Relaxed surfaces of BiNb3O16KNa11 (Cm)

Miller indices refer to the conventional cell with roughly a = 11.4 Å, b = 13.0 Å, c = 5.8 Å, beta = 108.5°. A slab's termination, or an adsorbate's site, needn't be the most stable one. Unless it was free, the lattice is the bulk crystal's, which may come from another functional.

A (010) slab (2 Bi, 2 K, 22 Na, 6 Nb and 32 O atoms), relaxed in r2SCAN:
64
Lattice="5.7811 0 0 -2.3843 10.8339 0 0 0 28.7794" pbc="T T F"
Na 0.606 2.496 7.85
Na 0.563 10.726 8.087
O 4.8 1.052 8.216
O -1.389 9.788 8.224
Nb 3.353 10.736 9.367
O 0.1 3.819 9.492
Na -0.394 8.266 9.547
O 1.584 1.276 9.609
Na 3.809 2.549 9.628
Na 1.735 5.482 9.656
O 3.331 7.181 9.708
O 1.793 9.608 9.731
K -1.154 5.458 10.989
O 5.047 1.204 11.15
Bi 0.857 2.725 11.108
O 2.6 3.819 11.093
O 0.908 7.193 11.115
Nb 2.573 8.094 11.102
O -1.698 9.674 11.134
Na 2.854 0.002 11.186
O 3.407 7.164 12.52
O 1.576 1.29 12.609
O -0.026 3.847 12.61
O 1.835 9.621 12.638
Na 1.726 5.446 12.742
Na 3.722 2.685 12.79
Na -0.299 8.24 12.767
Nb 3.351 10.824 12.897
O 4.861 1.118 14.11
O -1.428 9.786 14.086
Na -1.163 5.422 14.281
Na 0.851 2.724 14.385
Na 2.549 8.141 14.395
Na 2.92 0.005 14.499
O 2.655 4.369 14.694
O 0.778 6.535 14.67
Nb 1.652 5.407 15.883
Na 0.028 0.029 16.037
Na 3.784 2.823 16.012
Na -0.361 8.102 15.989
O 0.136 4.204 16.142
O 3.274 6.707 16.17
O 1.672 9.264 16.17
O 1.709 1.747 16.259
O 2.385 4.257 17.645
Na 4.553 5.419 17.593
O 0.964 6.621 17.629
O 4.991 1.776 17.665
Nb 0.874 2.677 17.677
Bi 2.555 8.142 17.672
O -1.483 9.236 17.686
K 2.929 0.041 17.79
O 0.094 4.192 19.049
Na 0.036 0.065 19.123
O 1.633 1.764 19.072
Na 3.689 2.849 19.232
O 3.282 6.693 19.17
Na -0.274 7.966 19.151
O 1.798 9.236 19.287
Nb 1.655 5.32 19.412
O 2.693 4.371 20.555
O 0.717 6.469 20.563
Na -1.135 5.309 20.692
Na 2.305 7.913 20.929

A (110) slab (2 Bi, 2 K, 22 Na, 6 Nb and 32 O atoms), relaxed in r2SCAN with the first 29 atoms held:
64
Lattice="5.7811 0 0 1.6984 8.4966 0 0 0 31.4737" pbc="T T F"
Nb 5.755 1.345 12.079
O 4.231 0.339 12.824
O 1.731 5.072 12.849
Nb 6.704 6.751 13.043
Na 2.936 2.531 13.108
O 0.95 1.596 13.649
O 5.049 6.181 13.731
Na 3.818 8.106 13.973
Na 5.793 3.806 14.067
O 1.731 7.255 14.656
Na 4.931 0.788 15.114
K 2.907 5.066 15.078
O 4.004 2.82 15.347
Na 5.793 6.296 16.127
Na 1.973 2.003 16.202
O 0.819 4.023 16.339
O 4.851 8.481 16.547
Bi 4.855 3.338 17.167
Na 2.936 7.476 17.2
O 4.004 5.222 17.335
O 5.627 1.262 17.358
Nb 4.056 0.211 18.172
O 6.731 7.119 18.22
Na 1.973 4.535 18.298
O 3.309 2.343 18.369
O 5.627 3.538 19.242
Na 1.169 1.594 19.274
Na 4.931 5.832 19.288
O 4.231 8.165 19.301
Na 1.698 4.65 7.828
Na 3.586 0.343 7.996
O 2.566 2.418 7.969
O 6.566 6.915 8.222
Bi 0.834 1.8 8.882
O 5.694 3.68 8.883
Na 4.735 5.837 8.956
O 3.293 8.152 9.046
O 2.676 5.495 9.837
Nb 1.727 7.12 9.799
Na 3.721 2.992 9.886
O 4.988 0.745 10.014
O 1.56 1.998 10.876
Na 0.852 4.265 10.943
O 5.967 6.569 10.948
Na 4.581 8.494 10.969
O 2.416 7.788 11.814
Na 3.812 5.57 11.904
O 4.858 2.986 11.96
O 4.78 0.845 20.158
O 3.12 4.603 20.294
Na 2.12 7.163 20.258
Nb 4.006 2.957 20.401
O 2.532 1.934 21.178
O 5.86 6.654 21.33
Na 1.187 4.288 21.54
Nb 5.046 8.351 21.461
O 5.005 3.24 21.927
Na 0.415 1.265 22.131
O 3.359 7.808 22.072
Na 4.058 5.458 22.307
O 4.182 0.447 22.999
Na 3.396 2.549 23.439
O 2.381 4.53 23.504
K 1.481 6.88 23.787

A (20-1) slab (3 Bi, 3 K, 33 Na, 9 Nb and 48 O atoms), relaxed in r2SCAN with the first 32 atoms held:
96
Lattice="9.4266 0 0 0.3356 9.4206 0 0 0 27.9009" pbc="T T F"
O 8.339 1.004 12.397
O 1.3 8.298 12.397
O 8.62 6.151 12.631
O 6.454 8.395 12.631
Na 1.238 1.194 12.693
Na 5.97 1.214 12.7
Nb 3.742 3.611 12.747
Na 8.417 3.662 12.705
Na 1.426 5.923 12.7
K 6.12 5.905 12.742
Bi 8.521 8.222 12.665
Na 3.96 8.281 12.705
O 5.605 3.439 12.839
O 3.637 5.479 12.839
O 3.564 1.401 13.03
O 1.527 3.512 13.03
O 8.659 8.356 14.706
Na 8.361 1.256 14.915
O 3.472 3.351 14.88
O 8.838 3.571 14.923
Na 1.553 8.311 14.915
O 3.884 8.705 14.923
Nb 3.734 1.148 14.978
Nb 1.28 3.691 14.978
Na 8.505 5.962 15.032
Na 6.261 8.287 15.032
O 5.59 1.278 15.126
O 1.49 1.438 15.109
Na 6.048 3.561 15.148
O 1.477 5.541 15.126
Na 3.774 5.918 15.148
O 6.042 5.831 15.504
K 3.628 3.501 7.13
O 6.072 3.789 7.877
O 4.003 5.934 7.877
Na 5.814 0.974 7.993
Na 8.3 3.511 7.982
Na 1.18 5.776 7.993
O 8.232 5.86 7.977
O 6.149 8.018 7.977
Na 3.804 8.169 7.982
O 3.074 1.026 8.07
O 1.135 3.036 8.07
Bi 6.102 5.889 8.115
Na 8.471 8.174 8.103
O 8.58 1.095 8.485
Nb 1.282 1.237 8.501
O 1.399 8.535 8.485
O 6.077 5.865 10.157
O 6.268 1.164 10.265
Na 5.866 3.548 10.292
Na 3.755 5.736 10.292
Na 8.394 5.785 10.331
O 1.387 6.223 10.265
Na 6.08 8.183 10.331
O 1.191 1.15 10.358
Nb 8.104 1.285 10.396
Nb 1.573 8.053 10.396
O 8.384 3.116 10.5
O 3.413 8.268 10.5
O 8.855 8.545 10.485
Na 3.674 1.17 10.559
Na 1.3 3.63 10.559
O 3.531 3.407 10.887
O 3.478 1.294 17.004
O 1.417 3.43 17.004
Na 3.71 3.58 17.226
Bi 1.269 1.225 17.334
O 8.639 1.428 17.274
Na 8.482 3.631 17.318
Nb 6.334 6.112 17.345
Na 3.931 8.347 17.318
O 1.734 8.582 17.274
Na 6.104 1.14 17.374
O 8.172 5.87 17.39
Na 1.357 6.059 17.374
O 6.157 7.958 17.39
K 8.668 8.365 17.455
O 6.08 3.762 17.562
O 3.976 5.942 17.562
O 6.029 5.818 19.328
O 1.467 1.415 19.368
Nb 6.116 3.592 19.446
Nb 3.807 5.985 19.446
O 5.84 1.763 19.583
O 1.97 5.774 19.583
Na 3.668 1.073 19.736
Na 1.203 3.628 19.736
Na 8.361 1.148 19.833
Na 1.445 8.315 19.833
O 7.894 3.739 19.934
Na 8.438 6.085 19.928
O 4.018 7.755 19.934
Na 6.382 8.216 19.928
O 8.61 8.309 19.972
O 4.292 4.142 20.105

A (241) slab (5 Bi, 5 K, 55 Na, 15 Nb and 80 O atoms), relaxed in r2SCAN with the first 64 atoms held:
160
Lattice="9.4266 0 0 0.2533 18.4684 0 0 0 27.3659" pbc="T T F"
O 7.973 11.56 12.49
O 5.813 13.848 12.521
O 8.004 1.887 12.731
O 0.886 18.221 12.69
Nb 3.399 4.47 12.84
O 0.952 14.23 12.806
O 3.019 16.181 12.805
Na 3.209 0.024 12.896
Na 0.902 2.186 12.918
Na 5.635 2.192 12.937
Na 8.026 4.409 12.95
Bi 0.927 6.775 12.88
Na 5.792 6.815 12.938
Na 3.386 9.026 12.939
Na 8.094 9.141 12.914
Na 5.762 11.427 12.936
K 1.03 11.469 12.918
Na 3.415 13.759 12.944
Na 8.11 13.875 12.898
O 8.368 16.373 12.875
O 6.252 18.267 12.91
O 5.254 4.62 12.969
O 3.133 6.507 12.96
O 1.065 8.816 12.987
Nb 1.156 16.092 12.978
Na 5.831 16.051 13.03
Nb 8.12 18.324 13.029
O 3.229 2.525 13.12
O 1.154 4.604 13.129
O 8.287 6.743 13.053
O 3.53 11.361 13.164
O 5.716 9.038 13.333
O 1.051 16.208 14.845
O 8.064 0.028 14.876
O 3.137 4.401 15.044
O 1.081 6.535 15.086
O 3.203 0.41 15.161
O 5.269 2.361 15.16
O 1.192 2.553 15.23
Nb 5.903 9.118 15.195
Bi 3.431 11.423 15.235
Na 0.934 0.055 15.253
Nb 3.406 2.272 15.333
O 8.502 4.446 15.265
Na 5.713 4.672 15.251
Na 3.406 6.834 15.272
Na 8.139 6.841 15.292
Na 1.103 9.057 15.305
O 7.758 9.268 15.324
O 5.637 11.155 15.314
Na 8.296 11.464 15.293
O 3.569 13.465 15.342
Na 5.89 13.674 15.294
Na 1.171 13.79 15.269
K 3.533 16.117 15.272
Na 8.266 16.075 15.291
Na 5.918 18.407 15.299
Na 8.081 2.231 15.385
Nb 0.944 4.504 15.384
O 1.364 11.391 15.408
O 5.733 7.173 15.475
O 3.658 9.253 15.484
O 6.033 16.009 15.519
O 8.22 13.686 15.688
K 5.381 2.124 7.705
O 7.297 7.006 8.01
Bi 5.455 15.977 8.007
Na 0.738 1.905 8.136
Na 7.717 9.236 8.122
O 2.873 2.35 8.171
Na 7.549 4.482 8.243
O 5.366 5.039 8.179
O 5.256 8.981 8.185
O 1.434 9.103 8.227
Na 0.92 11.343 8.19
Na 5.641 11.415 8.232
Na 3.127 13.528 8.234
O 8.042 15.558 8.17
Na 1.061 15.949 8.181
O 3.383 15.863 8.206
Na 3.311 18.41 8.237
O 3.44 7.144 8.262
O 3.359 11.119 8.282
O 0.581 13.636 8.276
O 5.674 18.015 8.278
Na 8.022 18.2 8.282
O 7.943 2.161 8.415
Na 3.272 4.503 8.446
Na 1.123 6.981 8.43
Nb 5.478 6.882 8.495
O 7.962 11.703 8.483
Nb 3.278 9.263 8.596
O 6.039 13.644 8.56
Nb 8.155 13.727 8.594
O 0.921 18.165 8.668
O 5.52 6.906 10.345
O 5.714 15.683 10.258
Na 3.32 2.167 10.441
O 3.324 9.205 10.448
Bi 7.838 2.133 10.489
K 8.02 6.787 10.508
O 7.912 9.497 10.49
O 0.53 11.483 10.47
O 8.037 13.697 10.47
Na 3.359 16.06 10.526
Nb 1.145 18.282 10.512
O 0.595 1.856 10.602
O 5.777 2.126 10.585
O 8.019 4.192 10.599
Na 5.598 4.448 10.595
Na 0.933 9.114 10.629
Nb 8.1 11.337 10.632
O 5.965 11.771 10.564
O 3.704 13.631 10.56
Na 1.11 13.836 10.599
Na 8.057 16.124 10.583
Na 5.725 18.285 10.562
O 3 18.42 10.626
Na 3.274 6.795 10.678
Nb 5.551 13.718 10.653
O 8.299 18.43 10.749
Na 0.895 4.272 10.785
O 1.051 6.683 10.786
Na 5.639 9.234 10.769
Na 3.304 11.434 10.797
O 0.973 16.332 10.777
O 3.212 4.421 10.978
O 3.289 2.418 17.188
O 1.107 4.751 17.214
O 5.676 9.039 17.327
Nb 5.815 6.941 17.427
O 3.559 11.223 17.395
O 5.701 5.095 17.491
Nb 8.292 13.652 17.512
Na 3.386 4.695 17.595
Bi 5.948 16.019 17.564
O 1.218 18.334 17.61
Na 3.529 18.348 17.637
Na 1.027 2.161 17.669
O 8.202 2.223 17.69
Na 8.117 4.506 17.659
O 1.576 9.055 17.664
Na 1.149 11.463 17.743
Na 3.555 13.675 17.734
O 6.027 18.053 17.731
Na 8.363 18.383 17.695
Na 0.889 6.942 17.76
O 7.642 7.071 17.812
O 3.88 7.178 17.786
Na 8.067 9.401 17.762
Na 5.823 11.494 17.802
O 8.137 11.791 17.813
O 0.696 13.859 17.817
O 6.196 13.877 17.807
O 8.056 15.742 17.846
Nb 3.438 9.234 17.873
O 3.936 15.927 17.918
Na 1.091 16.115 17.979
K 5.719 2.18 18.092
O 3.736 9.517 19.562
